Relaxed crystal structures

GaH2P3O10·2H2O (P2/c), relaxed in HSE06+D3:
{"group": "P2/c", "cell": {"a": 7.875, "b": 4.902, "c": 11.797, "beta": 96.11}, "sites": [["Ga", "2a", 0, 0, 0], ["H", "4g", 0.3024, 0.0835, 0.3721], ["H", "4g", 0.4785, 0.0561, 0.8651], ["H", "4g", 0.5115, 0.374, 0.367], ["P", "2e", 0, 0.7592, 0.25], ["P", "4g", 0.2232, 0.4941, 0.0969], ["O", "4g", 0.0771, 0.0825, 0.8508], ["O", "4g", 0.1431, 0.4366, 0.7138], ["O", "4g", 0.1465, 0.3171, 0.5055], ["O", "4g", 0.1943, 0.1963, 0.0746], ["O", "4g", 0.4172, 0.1135, 0.3534], ["O", "4g", 0.4159, 0.4506, 0.6244]]}

GaOCl (Pca21), relaxed in HSE06+D3:
{"group": "Pca2_1", "cell": {"a": 5.631, "b": 8.249, "c": 5.061}, "sites": [["Ga", "4a", 0.0824, 0.106, 0.28], ["O", "4a", 0.1266, 0.0449, 0.6284], ["Cl", "4a", 0.9883, 0.3435, 0.1725]]}

Ga(IO3)3 (P63), relaxed in HSE06+D3:
{"group": "P6_3", "cell": {"a": 9.066, "c": 5.192}, "sites": [["Ga", "2b", "1/3", "2/3", 0.09], ["I", "6c", 0.336, 0.3142, -0.047], ["O", "6c", 0.2215, 0.1707, 0.6998], ["O", "6c", 0.549, 0.423, 0.8034], ["O", "6c", 0.2864, 0.4775, 0.8587]]}

Ga2O3 (C2/m), relaxed in HSE06+D3:
{"group": "C2/m", "cell": {"a": 12.171, "b": 3.024, "c": 5.779, "beta": 103.82}, "sites": [["Ga", "4i", 0.0909, 0, 0.7951], ["Ga", "4i", 0.6589, 0, 0.3144], ["O", "4i", 0.1652, 0, 0.1092], ["O", "4i", 0.173, 0, 0.5628], ["O", "4i", 0.4963, 0, 0.2556]]}

Ga4WO6Se2 (Pm), relaxed in r2SCAN+rVV10:
{"group": "Pm", "cell": {"a": 19.028, "b": 3.081, "c": 5.758, "beta": 94.38}, "sites": [["Ga", "1a", 0.0562, 0, 0.7653], ["Ga", "1a", 0.9384, 0, 0.2347], ["Ga", "1b", 0.095, 0.5, 0.2605], ["Ga", "1b", 0.9035, 0.5, 0.7248], ["O", "1a", 0.1017, 0, 0.0554], ["O", "1a", 0.892, 0, 0.9393], ["O", "1a", 0.1048, 0, 0.4994], ["O", "1a", 0.8914, 0, 0.5055], ["O", "1b", 0.9928, 0.5, 0.2504], ["O", "1b", 0.0035, 0.5, 0.7473], ["Ga", "1b", 0.3671, 0.5, 0.5891], ["Ga", "1b", 0.2494, 0.5, 0.0589], ["Ga", "1a", 0.402, 0, 0.0989], ["Ga", "1a", 0.2106, 0, 0.5636], ["O", "1b", 0.4133, 0.5, 0.8848], ["O", "1b", 0.2039, 0.5, 0.7688], ["O", "1b", 0.4144, 0.5, 0.3188], ["O", "1b", 0.2007, 0.5, 0.3248], ["O", "1a", 0.3021, 0, 0.0771], ["O", "1a", 0.3127, 0, 0.5734], ["Se", "1a", 0.5633, 0, 0.14], ["Se", "1b", 0.5634, 0.5, 0.64], ["Se", "1a", 0.7421, 0, 0.1851], ["Se", "1b", 0.7422, 0.5, 0.6852], ["W", "1a", 0.6529, 0, 0.4911], ["W", "1b", 0.6526, 0.5, -0.009]]}

Ga6W7(PO4)6Te14 (P3), relaxed in HSE06+D3:
{"group": "P3", "cell": {"a": 9.122, "c": 14.659}, "sites": [["W", "1a", 0, 0, 0.5], ["W", "3d", 0.2857, 0.8558, 0.5007], ["W", "3d", 0.714, 0.1421, 0.5013], ["Te", "1b", "1/3", "2/3", 0.3758], ["Te", "1b", "1/3", "2/3", 0.6256], ["Te", "3d", 0.1911, 0.2389, 0.3771], ["Te", "3d", 0.1893, 0.2377, 0.624], ["Te", "3d", 0.476, 0.0957, 0.3781], ["Te", "3d", 0.4752, 0.0949, 0.6243], ["Ga", "3d", 0.3339, 1.0005, 0.8875], ["Ga", "3d", 0.3304, 0.3315, 0.1144], ["P", "3d", 0.3313, 0.332, 0.8867], ["P", "3d", 0.3347, 1.0006, 0.1151], ["O", "3d", 0.2776, 0.1553, 0.8496], ["O", "3d", 0.1782, 0.7895, 0.85], ["O", "3d", 0.5456, 0.0555, 0.8522], ["O", "3d", 0.332, 1.0012, 0.0117], ["O", "3d", 0.2798, 0.1223, 0.1527], ["O", "3d", 0.1772, 0.3904, 0.1514], ["O", "3d", 0.5427, 0.4869, 0.1495], ["O", "3d", 0.3276, 0.3292, 0.9901]]}

MgGa2WO4Se2 (P3m1), relaxed in r2SCAN+rVV10:
{"group": "P3m1", "cell": {"a": 3.158, "c": 16.293}, "sites": [["Mg", "1a", 0, 0, 0], ["O", "1b", "1/3", "2/3", 0.0654], ["O", "1c", "2/3", "1/3", 0.9346], ["Ga", "1b", "1/3", "2/3", 0.1744], ["Ga", "1c", "2/3", "1/3", 0.8256], ["O", "1c", "2/3", "1/3", 0.2117], ["O", "1b", "1/3", "2/3", 0.7884], ["Se", "1a", 0, 0, 0.395], ["Se", "1a", 0, 0, 0.6057], ["W", "1b", "1/3", "2/3", 0.5003]]}

Mg2Ga2WO4(OH)2Se2 (P3m1), relaxed in r2SCAN+rVV10:
{"group": "P3m1", "cell": {"a": 3.184, "c": 20.693}, "sites": [["O", "1c", "2/3", "1/3", 0.0515], ["O", "1b", "1/3", "2/3", 0.9547], ["Ga", "1b", "1/3", "2/3", 0.0782], ["Ga", "1c", "2/3", "1/3", 0.9279], ["O", "1b", "1/3", "2/3", 0.1641], ["O", "1c", "2/3", "1/3", 0.8421], ["Mg", "1c", "2/3", "1/3", 0.2155], ["Mg", "1b", "1/3", "2/3", 0.7907], ["O", "1a", 0, 0, 0.2641], ["O", "1a", 0, 0, 0.742], ["H", "1a", 0, 0, 0.3104], ["H", "1a", 0, 0, 0.6958], ["Se", "1b", "1/3", "2/3", 0.4203], ["Se", "1b", "1/3", "2/3", 0.5856], ["W", "1a", 0, 0, 0.5029]]}

Mg2GaWO(OH)5Se2 (Pm), relaxed in r2SCAN+rVV10:
{"group": "Pm", "cell": {"a": 21.032, "b": 3.149, "c": 5.483, "beta": 90.41}, "sites": [["Ga", "1a", 0.0995, 0, 0.0023], ["Ga", "1b", 0.9033, 0.5, 0.831], ["Mg", "1b", 0.1049, 0.5, 0.4908], ["Mg", "1a", 0.8958, 0, 0.3432], ["Mg", "1a", 0.3251, 0, -0.002], ["Mg", "1b", 0.3254, 0.5, 0.4991], ["O", "1b", 0.0621, 0.5, 0.1463], ["O", "1a", 0.9401, 0, 0.6862], ["O", "1a", 0.0627, 0, 0.6743], ["O", "1b", 0.939, 0.5, 0.1604], ["O", "1b", 0.1564, 0.5, 0.8339], ["O", "1a", 0.846, 0, 0.9978], ["O", "1a", 0.1563, 0, 0.3197], ["O", "1b", 0.8459, 0.5, 0.5176], ["O", "1a", 0.2762, 0, 0.6637], ["O", "1b", 0.2759, 0.5, 0.1643], ["O", "1a", 0.3737, 0, 0.3323], ["O", "1b", 0.3736, 0.5, 0.8335], ["H", "1a", 0.0145, 0, 0.6813], ["H", "1b", 0.9872, 0.5, 0.1541], ["H", "1b", 0.2021, 0.5, 0.8486], ["H", "1a", 0.8012, 0, 0.9631], ["H", "1a", 0.2019, 0, 0.3055], ["H", "1b", 0.8009, 0.5, 0.5447], ["H", "1a", 0.2305, 0, 0.6571], ["H", "1b", 0.2302, 0.5, 0.1702], ["H", "1a", 0.4192, 0, 0.3329], ["H", "1b", 0.4191, 0.5, 0.837], ["Se", "1a", 0.5292, 0, 0.669], ["Se", "1b", 0.529, 0.5, 0.1689], ["Se", "1a", 0.6924, 0, 0.6734], ["Se", "1b", 0.693, 0.5, 0.1734], ["W", "1a", 0.6109, 0, 0.0048], ["W", "1b", 0.6109, 0.5, 0.5035]]}

Ga10WO15Se2 (Pm), relaxed in HSE06+D3:
{"group": "Pm", "cell": {"a": 36.654, "b": 3.042, "c": 5.743, "beta": 94.52}, "sites": [["Ga", "1a", 0.0291, 0, 0.7658], ["Ga", "1a", 0.968, 0, 0.2345], ["Ga", "1b", 0.0497, 0.5, 0.2606], ["Ga", "1b", 0.9497, 0.5, 0.7241], ["Ga", "1b", 0.1896, 0.5, 0.5937], ["Ga", "1b", 0.1313, 0.5, 0.0653], ["Ga", "1a", 0.212, 0, 0.0897], ["Ga", "1a", 0.1092, 0, 0.5676], ["Ga", "1a", 0.3514, 0, 0.4246], ["Ga", "1a", 0.2933, 0, 0.8968], ["Ga", "1b", 0.3739, 0.5, 0.9209], ["Ga", "1b", 0.2708, 0.5, 0.4005], ["Ga", "1b", 0.5134, 0.5, 0.256], ["Ga", "1b", 0.4551, 0.5, 0.7277], ["Ga", "1a", 0.5355, 0, 0.7537], ["Ga", "1a", 0.4327, 0, 0.2317], ["Ga", "1a", 0.6766, 0, 0.0863], ["Ga", "1a", 0.6156, 0, 0.5556], ["Ga", "1b", 0.695, 0.5, 0.5968], ["Ga", "1b", 0.595, 0.5, 0.0607], ["O", "1a", 0.0527, 0, 0.0557], ["O", "1a", 0.9438, 0, 0.9395], ["O", "1a", 0.0548, 0, 0.5022], ["O", "1a", 0.9435, 0, 0.504], ["O", "1b", 0.9966, 0.5, 0.2513], ["O", "1b", 0.0015, 0.5, 0.747], ["O", "1b", 0.2139, 0.5, 0.8829], ["O", "1b", 0.1069, 0.5, 0.7759], ["O", "1b", 0.2165, 0.5, 0.3339], ["O", "1b", 0.1045, 0.5, 0.3259], ["O", "1a", 0.1593, 0, 0.0861], ["O", "1a", 0.1617, 0, 0.5729], ["O", "1a", 0.3757, 0, 0.7139], ["O", "1a", 0.269, 0, 0.6075], ["O", "1a", 0.3784, 0, 0.1652], ["O", "1a", 0.2663, 0, 0.1562], ["O", "1b", 0.3212, 0.5, 0.9178], ["O", "1b", 0.3234, 0.5, 0.4036], ["O", "1b", 0.5377, 0.5, 0.5454], ["O", "1b", 0.4308, 0.5, 0.4384], ["O", "1b", 0.5401, 0.5, 0.9955], ["O", "1b", 0.4281, 0.5, 0.9874], ["O", "1a", 0.4829, 0, 0.7485], ["O", "1a", 0.4854, 0, 0.2352], ["O", "1a", 0.7007, 0, 0.3818], ["O", "1a", 0.5921, 0, 0.2656], ["O", "1a", 0.7014, 0, 0.8175], ["O", "1a", 0.5899, 0, 0.8191], ["O", "1b", 0.6432, 0.5, 0.5749], ["O", "1b", 0.6481, 0.5, 0.0696], ["Se", "1b", 0.7765, 0.5, 0.6384], ["Se", "1a", 0.776, 0, 0.1387], ["Se", "1b", 0.8682, 0.5, 0.6848], ["Se", "1a", 0.8686, 0, 0.1851], ["W", "1b", 0.8223, 0.5, 0.9912], ["W", "1a", 0.8223, 0, 0.4877]]}

Ga8WO12Se2 (Pm), relaxed in HSE06+D3:
{"group": "Pm", "cell": {"a": 30.656, "b": 3.046, "c": 5.736, "beta": 92.65}, "sites": [["Ga", "1a", 0.0347, 0, 0.2574], ["Ga", "1a", 0.962, 0, 0.7399], ["Ga", "1b", 0.0594, 0.5, 0.7792], ["Ga", "1b", 0.94, 0.5, 0.2357], ["Ga", "1b", 0.2263, 0.5, 0.5575], ["Ga", "1b", 0.1568, 0.5, 0.0392], ["Ga", "1a", 0.253, 0, 0.0793], ["Ga", "1a", 0.1303, 0, 0.5191], ["Ga", "1a", 0.4194, 0, 0.8554], ["Ga", "1a", 0.35, 0, 0.3372], ["Ga", "1b", 0.4459, 0.5, 0.3756], ["Ga", "1b", 0.3232, 0.5, 0.8154], ["Ga", "1b", 0.6142, 0.5, 0.1553], ["Ga", "1b", 0.5415, 0.5, 0.6373], ["Ga", "1a", 0.6363, 0, 0.6595], ["Ga", "1a", 0.5168, 0, 0.1156], ["O", "1a", 0.0629, 0, 0.9863], ["O", "1a", 0.933, 0, 0.0155], ["O", "1a", 0.0654, 0, 0.5414], ["O", "1a", 0.9326, 0, 0.4509], ["O", "1b", 0.996, 0.5, 0.7458], ["O", "1b", 0.0018, 0.5, 0.2541], ["O", "1b", 0.2552, 0.5, 0.2875], ["O", "1b", 0.1277, 0.5, 0.3092], ["O", "1b", 0.2585, 0.5, 0.8387], ["O", "1b", 0.1248, 0.5, 0.7574], ["O", "1a", 0.1902, 0, 0.0408], ["O", "1a", 0.193, 0, 0.5559], ["O", "1a", 0.4485, 0, 0.5855], ["O", "1a", 0.321, 0, 0.6071], ["O", "1a", 0.4514, 0, 0.1372], ["O", "1a", 0.3178, 0, 0.056], ["O", "1b", 0.3832, 0.5, 0.3387], ["O", "1b", 0.3861, 0.5, 0.8539], ["O", "1b", 0.643, 0.5, 0.8791], ["O", "1b", 0.5134, 0.5, 0.9085], ["O", "1b", 0.6439, 0.5, 0.4438], ["O", "1b", 0.5108, 0.5, 0.3534], ["O", "1a", 0.5744, 0, 0.6402], ["O", "1a", 0.5802, 0, 0.1493], ["Se", "1a", 0.7331, 0, 0.6828], ["Se", "1b", 0.7331, 0.5, 0.1827], ["Se", "1a", 0.8431, 0, 0.71], ["Se", "1b", 0.843, 0.5, 0.2099], ["W", "1a", 0.7882, 0, 0.3685], ["W", "1b", 0.788, 0.5, 0.8685]]}

Ga16W2O24Se3S (Pm), relaxed in HSE06+D3:
{"group": "Pm", "cell": {"a": 30.577, "b": 3.039, "c": 5.724, "beta": 92.68}, "sites": [["Ga", "1a", 0.0347, 0, 0.2574], ["Ga", "1a", 0.9619, 0, 0.7396], ["Ga", "1b", 0.0597, 0.5, 0.7789], ["Ga", "1b", 0.9396, 0.5, 0.2353], ["Ga", "1b", 0.2273, 0.5, 0.5575], ["Ga", "1b", 0.1577, 0.5, 0.039], ["Ga", "1a", 0.2543, 0, 0.0791], ["Ga", "1a", 0.1309, 0, 0.5189], ["Ga", "1a", 0.4214, 0, 0.8555], ["Ga", "1a", 0.3519, 0, 0.337], ["Ga", "1b", 0.4483, 0.5, 0.3756], ["Ga", "1b", 0.3248, 0.5, 0.8152], ["Ga", "1b", 0.6171, 0.5, 0.1551], ["Ga", "1b", 0.5447, 0.5, 0.6369], ["Ga", "1a", 0.64, 0, 0.6595], ["Ga", "1a", 0.5194, 0, 0.1151], ["O", "1a", 0.063, 0, 0.9865], ["O", "1a", 0.9325, 0, 0.0147], ["O", "1a", 0.0657, 0, 0.5411], ["O", "1a", 0.932, 0, 0.4509], ["O", "1b", 0.996, 0.5, 0.7456], ["O", "1b", 0.0016, 0.5, 0.2541], ["O", "1b", 0.2564, 0.5, 0.2877], ["O", "1b", 0.1282, 0.5, 0.3085], ["O", "1b", 0.2597, 0.5, 0.8385], ["O", "1b", 0.1253, 0.5, 0.7574], ["O", "1a", 0.1912, 0, 0.0406], ["O", "1a", 0.1938, 0, 0.5558], ["O", "1a", 0.4507, 0, 0.5857], ["O", "1a", 0.3225, 0, 0.6064], ["O", "1a", 0.4537, 0, 0.137], ["O", "1a", 0.3193, 0, 0.056], ["O", "1b", 0.3853, 0.5, 0.3385], ["O", "1b", 0.3878, 0.5, 0.8538], ["O", "1b", 0.6462, 0.5, 0.8793], ["O", "1b", 0.516, 0.5, 0.9073], ["O", "1b", 0.6471, 0.5, 0.4435], ["O", "1b", 0.5134, 0.5, 0.3534], ["O", "1a", 0.5777, 0, 0.6398], ["O", "1a", 0.5829, 0, 0.149], ["S", "1a", 0.7364, 0, 0.6832], ["Se", "1b", 0.7318, 0.5, 0.1814], ["Se", "1a", 0.8427, 0, 0.71], ["Se", "1b", 0.8416, 0.5, 0.209], ["W", "1a", 0.7868, 0, 0.371], ["W", "1b", 0.7867, 0.5, 0.8642]]}

Ga16W2O24Se3S (Cm), relaxed in HSE06+D3:
{"group": "Cm", "cell": {"a": 61.183, "b": 3.039, "c": 5.724, "beta": 92.69}, "sites": [["Ga", "2a", 0.0174, 0, 0.76], ["Ga", "2a", 0.9809, 0, 0.2412], ["Ga", "2a", 0.5299, 0, 0.251], ["Ga", "2a", 0.4699, 0, 0.7344], ["Ga", "2a", 0.6136, 0, 0.5562], ["Ga", "2a", 0.5788, 0, 0.0398], ["Ga", "2a", 0.1271, 0, 0.0482], ["Ga", "2a", 0.0655, 0, 0.5464], ["Ga", "2a", 0.2107, 0, 0.3555], ["Ga", "2a", 0.1759, 0, 0.8391], ["Ga", "2a", 0.7241, 0, 0.8489], ["Ga", "2a", 0.6624, 0, 0.3473], ["Ga", "2a", 0.8084, 0, 0.1538], ["Ga", "2a", 0.7722, 0, 0.6357], ["Ga", "2a", 0.3199, 0, 0.6609], ["Ga", "2a", 0.2596, 0, 0.1448], ["O", "2a", 0.0316, 0, 0.0451], ["O", "2a", 0.9663, 0, 0.9514], ["O", "2a", 0.0329, 0, 0.4916], ["O", "2a", 0.9661, 0, 0.5152], ["O", "2a", 0.498, 0, 0.2522], ["O", "2a", 0.5009, 0, 0.7467], ["O", "2a", 0.6282, 0, 0.8406], ["O", "2a", 0.5641, 0, 0.7555], ["O", "2a", 0.6298, 0, 0.2914], ["O", "2a", 0.5627, 0, 0.3053], ["O", "2a", 0.0956, 0, 0.055], ["O", "2a", 0.0969, 0, 0.5412], ["O", "2a", 0.2253, 0, 0.6399], ["O", "2a", 0.1612, 0, 0.555], ["O", "2a", 0.2268, 0, 0.0901], ["O", "2a", 0.1596, 0, 0.1038], ["O", "2a", 0.6926, 0, 0.8543], ["O", "2a", 0.6939, 0, 0.3403], ["O", "2a", 0.823, 0, 0.4444], ["O", "2a", 0.7579, 0, 0.3509], ["O", "2a", 0.8234, 0, 0.8805], ["O", "2a", 0.7566, 0, 0.9036], ["O", "2a", 0.2887, 0, 0.6494], ["O", "2a", 0.2914, 0, 0.1428], ["S", "2a", 0.3683, 0, 0.685], ["Se", "2a", 0.8658, 0, 0.1847], ["Se", "2a", 0.4211, 0, 0.7112], ["Se", "2a", 0.9209, 0, 0.212], ["W", "2a", 0.3933, 0, 0.0242], ["W", "2a", 0.8933, 0, 0.5276]]}
